Relaxed point defects in Tl2Pb2Te3 (C2/c)

Each is one defect in a periodic cell, named by the atoms that it adds and removes. Nearby atoms may have rearranged, and its site needn't be the most stable one. Unless it was free, the lattice is the bulk crystal's, which may come from another functional.

One Te vacancy (Pb24Te35Tl24), relaxed in r2SCAN+rVV10:
83
Lattice="-13.0824 0 -0.0452 32.706 14.0157 0.1129 17.3118 0 -16.5061" pbc="T T T"
Tl 25.01 6.562 -16.438
Tl 29.208 7.294 -16.401
Tl 31.584 11.182 -16.378
Tl 35.819 12.091 -16.326
Pb 12.917 0.525 -15.96
Pb 19.433 5.223 -15.859
Pb 39.128 9.917 -15.834
Te 12.426 3.49 -15.369
Te 32.062 8.14 -15.08
Te 38.725 12.85 -15.091
Te 42.913 13.709 -14.473
Te 16.721 3.872 -14.368
Te 23.384 9.161 -14.276
Te 21.173 3.53 -13.718
Te 27.662 8.076 -13.542
Te 34.264 13.076 -13.444
Pb 14.123 5.119 -12.958
Pb 33.636 10.127 -12.852
Tl 10.888 2.687 -12.504
Tl 28.087 11.552 -12.474
Pb 6.724 1.254 -12.424
Tl 21.541 6.678 -12.349
Tl 17.454 7.482 -12.179
Tl 37.089 12.016 -12.249
Tl 16.165 1.757 -11.9
Pb 31.526 13.533 -11.871
Pb 18.713 4.338 -11.836
Pb 25.096 8.562 -11.739
Te 24.418 5.643 -11.166
Te 31.007 10.631 -11.125
Te 8.983 0.404 -10.528
Te 15.822 4.868 -10.297
Te 22.297 9.69 -10.302
Te 0.41 1.216 -9.626
Te 26.556 10.523 -9.436
Te 20.155 5.82 -9.343
Pb 13.006 4.118 -8.844
Pb 19.575 8.783 -8.84
Pb 39.067 13.413 -8.766
Tl 7.416 2.749 -8.27
Tl 33.574 12.158 -8.306
Tl 3.224 2.036 -8.206
Tl 23.039 6.605 -8.23
Tl 14.008 7.473 -8.219
Tl 29.433 11.314 -8.248
Pb -2.32 0.626 -7.916
Pb 17.438 5.382 -7.627
Pb 23.891 10.003 -7.616
Te 10.345 3.515 -7.049
Te 16.853 8.325 -7.018
Te 36.399 12.934 -6.957
Te 27.647 13.668 -6.283
Te 14.738 4.317 -6.162
Te 21.177 8.981 -6.171
Te 5.92 3.577 -5.355
Te 31.993 12.894 -5.437
Te 12.466 8.188 -5.349
Pb 5.382 0.624 -4.745
Pb 11.947 5.261 -4.656
Pb 18.479 9.971 -4.675
Tl -0.136 1.873 -4.221
Tl 8.777 2.747 -4.159
Tl 21.775 12.07 -4.182
Tl 15.336 7.414 -4.094
Tl 19.476 6.61 -3.971
Tl 26.033 11.227 -4.005
Pb 3.23 4.003 -3.523
Pb 22.839 8.709 -3.484
Pb 29.379 13.389 -3.515
Te 2.723 1.045 -2.96
Te 9.293 5.777 -2.821
Te 15.844 10.457 -2.816
Te -6.029 0.244 -2.168
Te 13.6 4.936 -2.035
Te 20.131 9.642 -1.971
Te -1.64 0.965 -1.371
Te 4.771 5.834 -1.126
Te 24.557 10.273 -1.131
Pb -2.158 3.884 -0.581
Pb 23.948 13.226 -0.525
Pb 17.422 8.766 -0.411
Tl 1.237 1.783 -0.063
Tl 5.364 2.645 -0.107
